Relaxed point defects in AgCuAs2Na4 (C2/m)

Each is one defect in a periodic cell, named by the atoms that it adds and removes. Nearby atoms may have rearranged, and its site needn't be the most stable one. Unless it was free, the lattice is the bulk crystal's, which may come from another functional.

One Ag vacancy (Ag7As16Cu8Na32, net moment 0.8 μB), relaxed in r2SCAN+rVV10:
63
Lattice="-7.2518 -8.7364 -0.0301 7.2518 -8.7364 0.0301 -6.8371 0 10.7278" pbc="T T T"
Ag 0 -8.736 0
Ag -3.626 -4.368 -0.015
Ag 3.626 -4.368 0.015
Na 1.104 -11.579 1.343
Na -2.571 -10.263 1.338
Na 4.793 -10.242 1.317
Na -2.571 -7.209 1.338
Na 4.793 -7.23 1.317
Na 1.104 -5.894 1.343
Na 1.079 -14.676 1.362
As -1.555 -13.107 1.429
As -5.227 -8.736 1.395
As 2.075 -8.736 1.44
As -1.555 -4.366 1.429
Na 1.079 -2.797 1.362
Cu -3.522 -13.109 2.674
Cu -7.125 -8.736 2.654
Cu 0.108 -8.736 2.687
Cu -3.522 -4.364 2.674
As -5.489 -13.106 3.919
As -9.115 -8.736 3.877
As -1.852 -8.736 3.939
As -5.489 -4.367 3.919
Na -0.893 -14.645 4.029
Na -0.89 -11.57 4.024
Na -4.521 -10.261 3.99
Na 2.754 -10.275 4.024
Na -4.521 -7.212 3.99
Na 2.754 -7.198 4.024
Na -0.89 -5.903 4.024
Na -0.893 -2.828 4.029
Ag -3.419 -13.101 5.364
Ag -7.072 -8.736 5.359
Ag 0.235 -8.736 5.369
Ag -3.419 -4.372 5.364
Na -5.944 -14.645 6.699
Na -5.947 -11.57 6.703
Na -9.591 -10.275 6.704
Na -2.316 -10.261 6.738
Na -9.591 -7.198 6.704
Na -2.316 -7.212 6.738
Na -5.947 -5.903 6.703
Na -5.944 -2.828 6.699
As -1.348 -13.106 6.808
As -4.985 -8.736 6.789
As -1.348 -4.367 6.808
As 2.278 -8.736 6.851
Cu -6.945 -8.736 8.041
Cu -3.315 -13.109 8.054
Cu 0.288 -8.736 8.074
Cu -3.315 -4.364 8.054
As -5.282 -13.107 9.299
As -8.912 -8.736 9.288
As -1.61 -8.736 9.333
As -5.282 -4.366 9.299
Na -7.916 -14.676 9.366
Na -7.941 -11.579 9.384
Na -4.266 -10.263 9.39
Na -11.63 -10.242 9.411
Na -11.63 -7.23 9.411
Na -4.266 -7.209 9.39
Na -7.941 -5.894 9.384
Na -7.916 -2.797 9.366
